Relaxed structures: NaGeCl3

In NaGeCl3, a fraction x of the Ge atoms was replaced by Sn. Every composition used one cell of 10 atoms with 2 of these sites, and the atoms and the lattice relaxed.

NaGeCl3 (R3c), relaxed in rSCAN (GPAW):
{"group": "R3c", "cell": {"a": 7.166, "c": 19.878}, "sites": [["Cl", "18b", 0.0353, 0.2892, 0.1057], ["Ge", "6a", 0, 0, 0.1732], ["Na", "6a", 0, 0, 0.0003]]}

NaGeCl3 (R3c), relaxed in mBEEF (VASP):
{"group": "R3c", "cell": {"a": 7.151, "c": 20.627}, "sites": [["Cl", "18b", 0.0974, 0.3671, 0.5614], ["Ge", "6a", 0, 0, 0.3302], ["Na", "6a", 0, 0, 0.495]]}

NaGeCl3 (R3c), relaxed in vdW-DF (SIESTA):
{"group": "R3c", "cell": {"a": 7.252, "c": 19.404}, "sites": [["Cl", "18b", 0.0532, 0.3766, 0.5618], ["Ge", "6a", 0, 0, 0.3197], ["Na", "6a", 0, 0, 0.0043]]}

Na2SnGeCl6 (R3), relaxed in r2SCAN (our DFT code):
{"group": "R3", "cell": {"a": 7.299, "c": 19.663}, "sites": [["Cl", "9b", 0.0744, 0.3718, 0.5616], ["Cl", "9b", 0.1012, 0.7288, 0.0635], ["Ge", "3a", 0, 0, 0.3278], ["Na", "3a", 0, 0, 0.5049], ["Na", "3a", 0, 0, 0.9958], ["Sn", "3a", 0, 0, 0.8151]]}

Na2SnGeCl6 (R3), relaxed in rSCAN (GPAW):
{"group": "R3", "cell": {"a": 7.286, "c": 19.565}, "sites": [["Cl", "9b", 0.0322, 0.2937, 0.105], ["Cl", "9b", 0.0402, 0.6081, 0.2699], ["Ge", "3a", 0, 0, 0.6728], ["Na", "3a", 0, 0, 0.0036], ["Na", "3a", 0, 0, 0.4946], ["Sn", "3a", 0, 0, 0.1853]]}

Na2SnGeCl6 (R3), relaxed in mBEEF (VASP):
{"group": "R3", "cell": {"a": 7.329, "c": 19.939}, "sites": [["Cl", "9b", 0.0326, 0.4219, 0.7711], ["Cl", "9b", 0.0361, 0.5923, 0.2708], ["Ge", "3a", 0, 0, 0.6712], ["Na", "3a", 0, 0, 0.0053], ["Na", "3a", 0, 0, 0.4965], ["Sn", "3a", 0, 0, 0.1824]]}

Na2SnGeCl6 (R3), relaxed in vdW-DF (SIESTA):
{"group": "R3", "cell": {"a": 7.318, "c": 19.073}, "sites": [["Cl", "9b", 0.0031, 0.298, 0.1012], ["Cl", "9b", 0.0225, 0.7286, 0.6027], ["Ge", "3a", 0, 0, 0.6856], ["Na", "3a", 0, 0, 0.4909], ["Na", "3a", 0, 0, 0.9991], ["Sn", "3a", 0, 0, 0.1938]]}

NaSnCl3 (R3c), relaxed in PBEsol (our DFT code):
{"group": "R3c", "cell": {"a": 7.241, "c": 18.597}, "sites": [["Cl", "18b", 0.0573, 0.3736, 0.5655], ["Na", "6a", 0, 0, 0.0054], ["Sn", "6a", 0, 0, 0.3075]]}

NaSnCl3 (R3c), relaxed in mBEEF (VASP):
{"group": "R3c", "cell": {"a": 7.388, "c": 19.179}, "sites": [["Cl", "18b", 0.0351, 0.4191, 0.7694], ["Na", "6a", 0, 0, 0.4957], ["Sn", "6a", 0, 0, 0.1868]]}

NaSnCl3 (R3c), relaxed in vdW-DF (SIESTA):
{"group": "R3c", "cell": {"a": 7.394, "c": 19.1}, "sites": [["Cl", "18b", 0.0204, 0.3025, 0.0991], ["Na", "6a", 0, 0, 0.4959], ["Sn", "6a", 0, 0, 0.1975]]}
